Relaxed structures: amorphous SiO2/HfO2 with an oxide layer of 50% Be and 50% Ta

Each slab has the added oxide between SiO2 below and HfO2 above. Learned potentials melted, quenched and relaxed it. DFT then relaxed only its middle, for up to 12 steps.

A slab (Be4Hf24O110Si24Ta4), relaxed in r2SCAN:
166
Lattice="10.5 0 0 0 10.5 0 0 0 29" pbc="T T F"
O 6.755 5.609 5.487
O 3.919 6.022 5.478
O 9.316 6.219 5.495
O 10.026 8.776 5.494
O 8.464 3.611 5.662
O 1.366 6.71 5.66
O 8.96 0.891 5.876
Si 8.218 5.173 6.061
Si 10.4 7.28 6.062
O 2.693 2.35 6.174
O 5.055 3.831 6.229
Si 5.292 5.45 6.161
O 0.951 0.298 6.342
Si 9.948 10.167 6.344
Si 2.692 6.386 6.512
Si 8.991 2.382 6.581
Si 4.161 2.634 6.846
O 4.995 1.237 6.869
Si 1.38 1.749 6.94
O 0.071 2.704 6.853
O 3.12 7.67 7.406
O 5.401 6.365 7.528
O 5.299 9.043 7.48
O 2.547 5.173 7.605
O 8.339 5.241 7.68
O 10.437 7.407 7.693
O 9.418 9.768 7.842
O 8.08 2.36 7.935
Si 5.199 0.071 7.995
Si 4.609 7.704 8.063
O 3.86 3.095 8.368
O 1.715 1.569 8.503
O 6.625 0.3 8.703
Si 9.597 8.398 8.692
Si 3.162 4.442 8.933
O 3.906 0.121 8.973
O 8.208 7.57 8.961
Si 8.342 5.941 9.121
Si 7.477 1.589 9.218
Si 2.527 0.649 9.581
O 4.794 7.796 9.66
O 4.108 5.335 9.831
O 1.938 4.048 9.921
O 9.612 5.368 9.873
O 6.362 2.536 9.996
O 7.071 5.613 10.101
O 8.677 1.279 10.183
O 10.141 8.678 10.213
O 2.043 9.688 10.151
Si 4.339 6.653 10.705
O 2.418 1.607 10.888
Be 10.203 4.618 10.957
Be 9.756 1.559 11.145
Si 1.685 3.021 11.148
O 0.045 3.008 11.221
O 3 7.328 11.329
Si 2.713 8.951 11.441
Si 6.201 2.63 11.597
Si 6.807 5.516 11.683
Si 10.289 9.267 11.72
O 10.236 0.319 11.923
O 5.322 6.185 11.881
O 0.449 5.616 12.04
O 4.673 2.791 12.119
O 6.945 3.968 12.139
O 3.841 9.799 12.141
O 6.776 1.29 12.244
O 1.307 8.712 12.337
O 2.275 3.638 12.523
O 7.717 6.318 12.723
O 9.673 8.219 12.875
O 7.441 9.318 13.006
Ta 0.752 6.894 13.218
Si 3.618 3.15 13.274
Si 7.099 0.318 13.491
Be 4.168 10.473 13.457
O 3.314 1.762 14.077
Hf 8.005 7.724 14.088
O 5.593 0.084 14.192
O 4.128 4.341 14.247
O 2.366 6.488 14.153
O 8.319 1.081 14.267
O 10.04 6.535 14.613
O 5.416 7.1 14.64
O 10.356 3.432 14.726
O 3.289 9.902 14.701
O 0.898 0.788 14.792
Si 2.482 0.766 15.122
Ta 3.93 6.039 15.152
Ta 9.793 1.644 15.486
Hf 5.023 8.975 15.596
O 7.147 8.984 15.683
Hf 9.595 4.854 15.77
O 7.851 6.261 15.796
O 8.472 3.143 16.215
O 3.357 7.667 16.224
O 9.064 0.21 16.549
O 2.806 1.088 16.656
O 3.561 5.211 16.865
O 0.643 5.182 17.071
O 0.338 1.976 17.168
O 5.144 10.085 17.22
O 5.676 7.721 17.343
O 6.112 4.799 17.37
O 0.844 8.297 17.419
Hf 7.486 10.034 17.469
O 6.716 1.459 17.622
Ta 7.183 6.607 17.601
Hf 1.992 6.728 17.582
Hf 7.489 3.29 17.919
O 8.649 5.149 17.977
O 8.369 8.059 18.104
Hf 1.826 1.475 18.34
O 3.671 2.808 18.575
Hf 4.612 4.78 18.746
Hf 5 1.259 18.775
Hf 10.358 4.587 18.931
Hf 4.584 8.66 18.914
Hf 10.169 8.833 18.895
O 3.533 6.807 18.957
O 3.526 10.352 19.092
O 8.859 10.447 19.106
O 8.969 2.846 19.192
O 0.744 6.471 19.338
O 0.96 10.316 19.343
O 1.172 3.169 19.393
O 6.017 3.176 19.392
O 6.288 6.36 19.353
O 6.192 9.954 19.397
Be 9.258 1.353 19.666
O 4.969 1.357 20.994
O 10.22 1.363 20.991
O 4.973 4.858 20.994
O 10.223 4.864 20.993
O 4.975 8.363 20.997
O 10.226 8.356 20.995
O 2.244 1.357 21.187
O 7.494 1.359 21.191
O 2.248 4.858 21.189
O 7.498 4.859 21.188
O 2.253 8.357 21.188
O 7.5 8.356 21.19
Hf 1.13 3.108 21.475
Hf 6.38 3.109 21.478
Hf 1.132 6.609 21.478
Hf 6.384 6.608 21.479
Hf 1.133 10.106 21.474
Hf 6.381 10.107 21.479
Hf 3.715 1.356 22.576
Hf 8.965 1.358 22.576
Hf 3.716 4.856 22.578
Hf 8.967 4.858 22.578
Hf 3.719 8.357 22.579
Hf 8.969 8.357 22.578
O 5.007 3.107 22.946
O 10.257 3.111 22.944
O 5.01 6.605 22.947
O 10.261 6.608 22.95
O 10.259 10.11 22.942
O 2.567 3.106 23.004
O 7.817 3.11 23.005
O 2.569 6.608 23.008
O 7.82 6.607 23.007
O 2.568 10.106 23.003
O 5.01 10.109 22.952
O 7.819 10.107 23.005

A slab (Be4Hf24O110Si24Ta4), relaxed in r2SCAN:
166
Lattice="10.5 0 0 0 10.5 0 0 0 29" pbc="T T F"
O 9.346 1.275 5.439
O 10.116 6.56 5.425
O 10.09 9.16 5.355
O 9.196 4.045 5.571
O 2.081 8.043 5.665
Si 0.441 7.893 5.936
O 7.469 5.895 6.105
Si 9.2 10.285 6.131
Si 9.087 5.543 6.216
O 7.614 9.796 6.227
O 4.703 9.292 6.255
O 5.853 1.203 6.421
Si 9.341 2.633 6.36
O 4.55 5.86 6.412
Si 3.198 8.731 6.737
Si 6.062 10.117 6.767
O 5.995 3.833 6.882
Si 6.083 5.442 6.878
O 8.076 2.392 7.34
O 0.166 2.857 7.262
O 2.293 9.936 7.331
Si 6.465 2.39 7.364
O 10.027 10.475 7.536
Si 3.392 6.002 7.613
O 0.282 7.858 7.578
O 1.754 5.787 7.679
O 9.614 5.577 7.793
O 3.493 7.612 7.89
Si 1.002 10.329 8.231
O 6.267 6.156 8.322
Si 0.398 6.431 8.389
O 6.15 9.936 8.383
O 3.85 4.76 8.583
O 1.461 1.271 8.812
Si 0.568 2.601 8.804
O 6.029 2.026 8.882
O 1.052 3.955 9.504
Si 6.276 0.568 9.568
O 9.724 2.194 9.698
O 0.765 9.461 9.661
Si 6.557 6.087 9.907
O 0.369 6.633 9.931
Si 4.146 4.635 10.186
O 7.699 0.624 10.308
O 8.125 6.134 10.288
O 5.779 4.733 10.415
O 5.806 7.329 10.638
O 5.168 0.301 10.682
Si 9.002 1.404 10.895
O 3.615 3.303 10.898
O 3.543 6.003 10.902
Si 9.569 6.54 10.895
O 3.582 8.738 10.926
Be 0.651 4.089 10.955
Si 0.122 9.328 11.157
Si 4.33 7.358 11.332
O 2.74 0.823 11.427
O 9.518 8.086 11.373
O 9.912 0.229 11.531
Si 3.92 10.227 11.501
O 10.098 5.181 11.688
Si 2.637 2.398 11.865
O 1.166 3.007 11.885
O 8.597 2.484 12.071
O 1.166 8.999 12.381
Be 7.215 2.99 12.533
O 7.355 4.455 12.995
O 4.557 7.385 12.959
O 4.381 10.005 13.064
O 6.091 2.155 13.153
O 3.296 2.399 13.368
Hf 9.423 4.309 13.441
Be 6.315 5.117 13.861
Si 4.919 8.699 13.875
Si 0.985 9.085 13.997
O 6.469 8.748 14.24
O 0.72 3.93 14.313
O 9.318 5.997 14.338
Ta 4.852 2.459 14.424
O 4.979 4.441 14.375
O 9.913 9.37 14.373
O 1.77 10.401 14.558
O 1.5 7.758 14.787
Be 7.129 7.586 14.898
O 6.643 6.129 15.016
O 4.037 8.615 15.282
O 8.681 3.709 15.381
O 5.021 0.757 15.534
O 8.379 0.995 15.566
O 8.285 7.85 15.902
Hf 3.141 10.472 15.917
O 2.973 2.556 16.034
Ta 1.396 3.769 15.991
O 2.594 5.281 16.031
Ta 8.974 9.643 15.98
O 5.917 2.988 16.088
Si 9.052 2.39 16.271
Hf 8.81 5.823 16.253
Hf 2.718 7.273 16.315
O 0.132 2.246 16.372
Hf 5.442 4.996 16.375
Hf 6.593 1.285 17.039
O 0.046 5.085 16.997
O 2.319 9.045 17.158
O 10.285 9.615 17.205
O 7.205 5.101 17.373
O 4.468 6.605 17.407
O 7.471 9.848 17.466
O 8.167 2.364 17.626
O 3.155 0.729 17.775
O 4.494 4.163 18.008
O 1.631 3.504 18.108
Ta 3.331 2.642 18.206
O 8.759 6.969 18.352
O 1.36 7.052 18.407
O 5.35 1.585 18.474
Hf 0.981 8.943 18.822
Hf 0.903 5.187 19.07
Hf 7.729 8.649 19.149
Hf 7.817 5.451 19.355
Hf 4.649 5.754 19.393
Hf 4.286 0.205 19.542
O 6.432 7.023 19.49
O 9.64 4.6 19.805
O 2.773 4.976 19.838
O 9.639 9.172 19.772
O 2.661 9.484 19.826
O 6.033 9.658 19.822
O 3.165 1.993 19.883
O 6.112 4.485 19.895
O 0.915 0.45 21.516
O 4.426 0.445 21.52
O 7.926 0.449 21.518
O 0.91 5.698 21.513
O 4.426 5.694 21.515
O 7.914 5.7 21.516
O 0.915 3.174 21.707
O 4.418 3.168 21.704
O 7.916 3.173 21.709
O 0.921 8.424 21.702
O 4.423 8.421 21.708
O 7.922 8.422 21.713
Hf 2.667 4.287 21.994
Hf 6.167 4.291 21.999
Hf 9.665 4.292 21.997
Hf 2.672 9.54 21.999
Hf 6.174 9.54 22.002
Hf 9.671 9.544 22
Hf 0.916 1.707 23.098
Hf 4.419 1.707 23.099
Hf 7.918 1.706 23.099
Hf 0.918 6.957 23.093
Hf 4.42 6.954 23.096
Hf 7.92 6.954 23.1
O 2.669 0.415 23.467
O 6.175 0.416 23.471
O 9.671 0.416 23.473
O 2.667 2.856 23.524
O 6.165 2.858 23.528
O 9.666 2.858 23.526
O 2.668 5.665 23.459
O 6.169 5.665 23.472
O 9.665 5.666 23.468
O 2.669 8.104 23.524
O 6.169 8.106 23.53
O 9.674 8.107 23.526

A slab (Be4Hf24O110Si24Ta4), relaxed in r2SCAN:
166
Lattice="10.5 0 0 0 10.5 0 0 0 28" pbc="T T F"
O 8.869 8.301 5
O 10.175 5.834 5.122
O 6.502 7.397 5.247
O 0.759 0.532 5.258
O 0.396 3.266 5.303
O 6.655 10.052 5.25
O 6.299 2.237 5.387
O 8.28 4 5.402
O 0.887 8.255 5.562
Si 7.415 8.677 5.645
Si 10.03 7.358 5.688
Si 9.808 4.388 5.796
O 5.803 4.938 5.8
Si 6.811 3.659 5.993
Si 0.844 1.93 6.108
Si 6.358 0.833 6.231
Si 0.954 9.727 6.244
Si 6.037 6.415 6.443
O 2.39 1.992 6.671
O 4.859 0.7 6.948
O 2.43 9.941 6.912
O 7.738 0.859 7.13
O 4.779 7.23 7.085
O 10.222 1.77 7.308
O 9.678 7.114 7.251
O 7.6 8.695 7.287
O 10.159 9.803 7.265
Si 3.263 0.778 7.382
O 9.866 4.404 7.411
O 6.827 3.411 7.59
O 7.197 6.24 7.601
Si 9.21 0.554 7.777
Si 8.287 7.394 8.02
O 2.878 5.903 8.152
O 4.265 3.652 8.409
Si 3.914 7.117 8.428
O 1.548 3.626 8.627
Si 0.063 4.308 8.816
Si 5.867 3.458 8.881
Si 2.928 4.448 8.858
O 3.361 8.531 8.94
O 3.135 0.67 8.997
O 9.286 0.566 9.373
O 0.469 5.741 9.509
O 5.874 2.008 9.557
O 4.768 6.528 9.645
O 8.565 7.231 9.604
O 9.538 3.7 9.919
O 6.411 4.597 9.888
Si 3.533 9.843 9.88
O 5.049 10.132 10.381
O 2.74 4.804 10.541
O 7.889 9.361 10.558
Si 5.724 5.826 10.741
Si 9.309 10.124 10.684
O 0.114 9.159 10.826
Si 5.445 1.146 10.852
Si 1.315 5.663 10.866
Si 7.975 7.805 11.064
O 2.603 9.637 11.19
O 6.581 7.067 11.276
O 1.694 7.107 11.372
Si 9.361 4.181 11.469
O 4.124 1.741 11.591
Si 1.391 8.686 11.73
O 6.729 1.193 11.808
Be 3.649 4.545 11.935
O 0.5 4.615 11.867
O 9.325 0.531 12.005
O 4.963 5.153 11.953
O 8.61 5.46 12.025
O 8.712 2.964 12.264
Si 8.138 1.494 12.519
O 8.671 8.076 12.515
O 2.895 3.876 13.062
Hf 3.118 1.865 13.297
O 1.373 8.752 13.324
O 1.028 2.167 13.493
Be 8.584 5.504 13.604
Ta 1.08 4.209 14.034
O 7.892 1.19 14.059
O 1.517 6.104 14.233
O 4.727 1.443 14.419
O 9.741 4.601 14.407
O 7.629 6.427 14.376
Hf 8.213 8.451 14.436
O 2.461 0.597 14.804
O 6.563 9.489 14.803
O 9.986 9.647 14.808
Ta 0.899 7.74 15.016
Ta 0.475 0.791 15.11
Ta 6.445 0.964 15.304
O 9.705 7.148 15.341
O 1.811 3.638 15.576
O 9.923 2.21 15.671
Be 3.736 0.979 15.776
O 6.567 2.781 15.791
Be 8.076 6.44 15.854
O 4.903 0.185 16.634
O 7.614 7.787 16.581
O 1.537 7.833 16.711
O 0.944 0.331 16.809
O 7.511 0.32 16.813
O 3.488 2.124 16.828
Hf 9.845 3.906 16.836
O 8.119 5.292 16.889
O 0.859 5.296 17.074
O 4.514 7.822 17.202
O 4.588 4.773 17.27
Hf 6.093 9.005 17.293
Hf 6.489 3.913 17.425
Hf 2.607 3.889 17.546
O 8.405 2.982 17.927
O 0.704 2.948 17.956
Hf 4.354 1.258 18.538
Hf 4.697 6.42 18.545
Hf 0.809 6.659 18.506
O 9.745 7.858 18.544
Hf 1.133 1.144 18.632
Hf 7.897 1.187 18.601
O 6.05 2.422 18.617
Hf 8.151 6.73 18.604
O 2.747 5.631 18.943
O 6.398 7.764 18.878
O 9.742 0.418 19.038
O 6.413 5.264 19.031
O 6.185 10.409 19.001
O 2.796 10.492 19.045
O 2.904 2.66 19.104
O 9.748 5.339 19.051
O 1.013 1.237 20.703
O 4.516 1.232 20.702
O 8.021 1.236 20.706
O 1.016 6.488 20.715
O 4.518 6.483 20.712
O 8.024 6.485 20.711
O 1.02 3.96 20.911
O 4.516 3.956 20.9
O 8.021 3.959 20.906
O 1.02 9.207 20.903
O 4.521 9.205 20.897
O 8.024 9.208 20.9
Hf 2.769 5.074 21.198
Hf 6.269 5.074 21.192
Hf 9.77 5.077 21.199
Hf 2.771 10.322 21.182
Hf 6.272 10.323 21.186
Hf 9.772 10.327 21.189
Hf 1.018 2.485 22.293
Hf 4.517 2.485 22.288
Hf 8.019 2.487 22.293
Hf 1.021 7.741 22.298
Hf 4.522 7.739 22.292
Hf 8.023 7.739 22.293
O 2.766 1.192 22.654
O 6.268 1.192 22.659
O 9.768 1.194 22.663
O 2.77 3.634 22.725
O 6.265 3.634 22.715
O 9.768 3.636 22.725
O 2.771 6.446 22.669
O 6.274 6.443 22.663
O 9.77 6.447 22.673
O 2.774 8.888 22.716
O 6.272 8.886 22.714
O 9.772 8.89 22.721

A slab (Be4Hf24O110Si24Ta4), relaxed in r2SCAN:
166
Lattice="10.5 0 0 0 10.5 0 0 0 29" pbc="T T F"
O 4.819 0.511 5.459
O 2.461 5.691 5.622
O 5.513 8.206 5.611
O 1.726 8.403 5.726
O 7.354 10.024 5.727
O 10.147 10.12 5.699
O 2.208 0.648 5.787
O 3.628 3.132 5.813
O 5.112 5.533 5.799
O 7.657 6.452 5.764
O 10.402 6.494 5.993
Si 3.611 1.467 6.135
Si 5.764 9.775 6.054
Si 3.704 4.766 6.225
Si 6.106 6.777 6.203
Si 1.202 9.896 6.205
Si 1.471 6.856 6.26
Si 8.765 9.824 6.543
Si 8.962 6.721 6.735
O 8.879 8.307 7.139
O 8.666 0.412 7.733
O 3.866 1.414 7.736
O 5.441 9.821 7.661
O 3.632 4.993 7.846
O 6.324 6.992 7.808
O 1.096 9.805 7.81
O 8.414 3.063 7.881
O 1.766 6.825 7.869
O 8.94 5.704 8.014
Si 7.987 1.631 8.53
Si 5.03 0.634 8.553
O 6.371 1.542 8.603
Si 3.048 6.274 8.691
Si 5.559 8.044 8.749
Si 8.961 4.293 8.811
O 4.09 7.516 8.889
O 0.311 1.374 9.143
O 0.04 3.918 9.171
Si 0.776 10.338 9.323
O 4.428 0.466 10.011
O 2.449 2.45 10.017
Si 0.812 2.687 9.978
O 8.377 1.641 10.066
O 8.036 4.492 10.066
O 2.616 5.803 10.138
O 6.205 8.574 10.07
O 10.165 9.376 10.051
O 2.021 10.376 10.357
Si 3.073 1.09 10.783
O 7.128 6.538 11.317
Be 8.1 1.107 11.406
O 4.6 6.976 11.372
Si 7.378 4.945 11.451
Si 6.03 7.679 11.522
O 0.461 2.673 11.577
O 6.03 4.045 11.584
Si 3.269 6.104 11.595
Si 9.783 9.431 11.638
O 9.645 0.54 12.011
O 8.347 8.907 12.084
O 6.976 0.622 12.234
O 3.284 1.314 12.33
O 3.556 4.689 12.277
O 2.275 7.033 12.396
O 8.427 4.702 12.63
O 0.394 8.784 12.57
Si 0.032 1.699 12.804
O 6.015 8.663 12.781
Si 5.014 4.249 12.854
Si 7.231 9.766 13.048
Si 1.163 7.607 13.371
O 5.672 5.506 13.624
O 1.083 0.922 13.747
O 9.456 2.453 13.709
O 4.828 2.952 13.781
O 0.224 6.437 13.908
Hf 3.251 1.603 14.44
Ta 8.581 3.988 14.392
O 1.845 8.433 14.597
O 7.657 9.961 14.553
O 3.748 10.157 14.731
O 2.536 3.524 15.017
O 8.049 6.098 14.973
O 7.066 3.314 15.072
Be 5.49 3.063 15.259
O 3.546 6.456 15.323
Hf 0.648 10.088 15.414
Hf 6.037 6.213 15.464
O 5.534 8.099 15.616
O 9.911 8.417 15.643
Ta 3.69 8.482 15.556
O 9.852 4.462 15.658
Ta 9.812 6.585 15.658
Be 8.075 10.491 15.927
O 4.788 1.803 15.95
O 4.963 4.462 16.037
O 9.558 0.614 16.06
O 1.831 0.958 16.198
Ta 2.786 4.921 16.189
O 1.147 5.906 16.536
O 3.048 8.709 17.217
O 7.181 10.476 17.253
O 6.577 6.091 17.45
O 1.468 3.258 17.464
O 9.318 6.388 17.512
Hf 0.257 1.446 17.641
O 6.777 2.969 17.734
O 9.487 2.99 17.707
O 0.679 9.822 17.707
Hf 5.519 1.19 17.755
Hf 10.462 4.711 18.01
O 3.411 4.927 18.033
Hf 5.443 4.434 18.096
O 4.304 10.461 18.621
O 4.437 2.716 18.727
Be 0.111 8.701 18.686
Hf 2.469 9.858 18.949
O 9.148 8.399 18.979
O 9.262 0.982 19.105
Hf 7.851 6.561 19.09
Hf 8.133 2.785 19.205
Hf 2.572 3.211 19.164
Hf 7.835 9.909 19.169
O 1.64 1.302 19.317
O 8.952 4.752 19.38
O 6.684 1.197 19.615
O 1.192 4.639 19.609
O 6.695 8.231 19.59
O 1.288 8.355 19.608
O 6.465 4.899 19.695
O 2.55 2.999 21.256
O 7.803 2.999 21.274
O 2.546 6.497 21.255
O 7.798 6.503 21.273
O 2.552 10.012 21.257
O 7.807 10.009 21.274
O 0.021 2.999 21.46
O 5.277 3.001 21.466
O 0.018 6.498 21.457
O 5.272 6.503 21.46
O 0.024 10.001 21.462
O 5.278 10.004 21.465
Hf 1.138 1.251 21.742
Hf 1.134 4.749 21.74
Hf 1.133 8.25 21.738
Hf 6.392 1.252 21.759
Hf 6.388 4.752 21.756
Hf 6.387 8.252 21.757
Hf 3.797 3.001 22.847
Hf 3.796 6.5 22.844
Hf 3.8 10.004 22.845
Hf 9.055 2.997 22.857
Hf 9.052 6.497 22.856
Hf 9.057 9.999 22.857
O 2.507 1.256 23.218
O 7.761 1.251 23.235
O 2.503 4.752 23.213
O 7.757 4.75 23.23
O 2.504 8.253 23.207
O 7.758 8.252 23.23
O 10.204 1.248 23.277
O 4.947 1.251 23.279
O 10.2 4.748 23.274
O 4.943 4.754 23.274
O 10.2 8.245 23.272
O 4.943 8.251 23.275

A slab (Be4Hf24O110Si24Ta4), relaxed in r2SCAN:
166
Lattice="10.5 0 0 0 10.5 0 0 0 29" pbc="T T F"
O 3.032 5.545 5.428
O 3.666 2.724 5.505
O 1.016 7.548 5.463
O 8.821 7.913 5.729
O 10.329 9.98 5.653
O 4.324 0.111 5.889
O 6.169 8.656 5.853
O 1.853 0.997 6.036
O 9.912 2.078 6.149
O 6.963 6.157 6.093
Si 2.386 6.914 6.11
O 3.54 8.05 6.091
Si 10.304 8.427 6.131
Si 3.625 4.202 6.194
Si 3.38 1.358 6.356
Si 7.364 7.682 6.396
Si 4.714 9.126 6.434
Si 0.332 0.782 6.472
O 7.902 3.769 6.581
O 5.187 4.408 6.562
O 10.488 4.592 6.873
Si 6.7 4.818 6.939
Si 9.413 3.357 7.017
O 2.556 3.998 7.418
O 1.871 6.428 7.594
Si 1.29 4.928 7.83
O 10.494 8.426 7.762
O 3.558 1.579 7.963
O 7.48 7.823 7.996
O 4.841 9.188 8.035
O 0.295 0.471 8.075
O 9.469 2.91 8.577
O 6.757 5.049 8.55
Si 10.331 9.633 8.851
O 5.608 0.985 9.238
O 4.723 3.605 9.177
Si 4.353 2.045 9.269
O 0.934 4.556 9.333
Si 5.285 9.896 9.412
Si 7.804 8.303 9.48
O 8.886 9.508 9.51
Si 10.169 3.654 9.84
Si 5.707 4.747 9.814
O 6.489 9.023 9.996
O 0.981 9.355 9.966
O 4.71 5.964 10.297
O 0.058 6.96 10.434
O 9.131 4.727 10.46
O 8.014 7.086 10.493
O 3.498 1.799 10.624
O 2.56 7.361 10.792
O 0.195 2.593 10.861
Si 1.118 8.057 10.923
O 4.534 9.843 10.885
Si 9.266 6.217 11.05
O 6.396 4.265 11.215
Si 3.573 6.29 11.434
O 7.193 0.261 11.849
O 2.838 4.912 11.97
Si 5.808 10.006 12.031
Si 3.39 1.117 12.079
Be 0.11 1.957 12.154
O 2.07 0.242 12.275
O 9.94 0.517 12.369
O 0.734 8.564 12.431
O 9.349 6.2 12.633
Be 8.352 0.512 12.765
O 4.833 0.65 12.818
Si 6.618 4.451 12.838
O 4.096 6.978 12.797
O 6.063 8.653 12.847
Si 0.72 10.091 12.952
O 3.337 2.337 13.186
O 8.113 4.022 13.283
O 6.409 6.007 13.309
O 0.697 2.628 13.431
Ta 2.251 3.998 13.529
Si 5.477 7.322 13.571
O 5.623 3.499 13.701
Be 4.92 2.045 13.782
O 0.868 5.174 14.05
O 8.089 0.896 14.245
Ta 9.47 5.066 14.232
O 0.616 10.325 14.522
O 3.374 4.326 14.912
O 5.283 7.726 15.111
Hf -0.001 1.651 15.168
O 5.315 1.627 15.265
O 9.002 6.472 15.321
O 9.593 3.6 15.503
Ta 7.142 1.204 15.859
Hf 5.074 3.77 15.996
O 1.581 2.133 16.127
O 5.718 5.476 16.501
O 9.05 1.355 16.584
O 6.959 2.948 16.669
Hf 5.352 7.374 17.061
O 6.869 10.333 17.085
Hf 9.042 6.933 17.243
O 3.439 6.482 17.471
O 3.828 3.663 17.637
O 8.264 5.105 17.58
O 7.295 7.697 17.642
O 0.988 9.33 17.622
O 0.579 6.829 17.671
O 3.901 8.919 17.747
Hf 9.062 3.121 17.762
O 0.429 4.174 17.778
Hf 1.912 2.752 17.984
Ta 2.19 7.886 18.172
O 0.088 1.815 18.589
O 2.494 1.067 18.925
O 7.787 1.925 18.948
O 5.443 1.258 19.094
Be 6.335 2.495 19.146
Hf 3.896 5.202 19.097
O 5.527 6.431 19.117
Hf 7.349 10.446 19.11
Hf 4.085 10.353 19.246
Hf 0.564 10.496 19.166
Hf 0.375 5.445 19.314
Hf 7.375 5.617 19.355
O 9.163 6.665 19.388
O 9.196 9.694 19.528
O 5.911 3.927 19.632
O 2.21 6.554 19.607
O 2.199 4.002 19.706
O 9.174 4.087 19.734
O 5.804 9.272 19.748
O 2.245 9.144 19.757
O 0.469 5.187 21.368
O 3.978 5.186 21.364
O 7.474 5.186 21.368
O 0.472 10.44 21.368
O 3.98 10.441 21.363
O 7.483 10.436 21.372
O 3.981 7.917 21.548
O 0.473 2.662 21.557
O 3.976 2.665 21.557
O 7.473 2.658 21.557
O 0.477 7.915 21.559
O 7.483 7.911 21.559
Hf 2.224 3.783 21.85
Hf 9.222 3.781 21.85
Hf 2.23 9.034 21.846
Hf 5.734 9.034 21.846
Hf 5.727 3.783 21.851
Hf 9.23 9.035 21.857
Hf 0.475 1.198 22.949
Hf 3.977 1.199 22.946
Hf 0.474 6.448 22.948
Hf 7.476 6.446 22.95
Hf 3.977 6.452 22.941
Hf 7.475 1.198 22.953
O 2.225 5.162 23.314
O 5.727 5.161 23.32
O 9.224 5.157 23.32
O 2.231 10.41 23.314
O 5.728 10.411 23.316
O 9.23 10.409 23.329
O 9.224 2.35 23.377
O 2.224 2.351 23.377
O 5.725 2.352 23.381
O 2.23 7.601 23.371
O 5.725 7.602 23.372
O 9.227 7.599 23.384
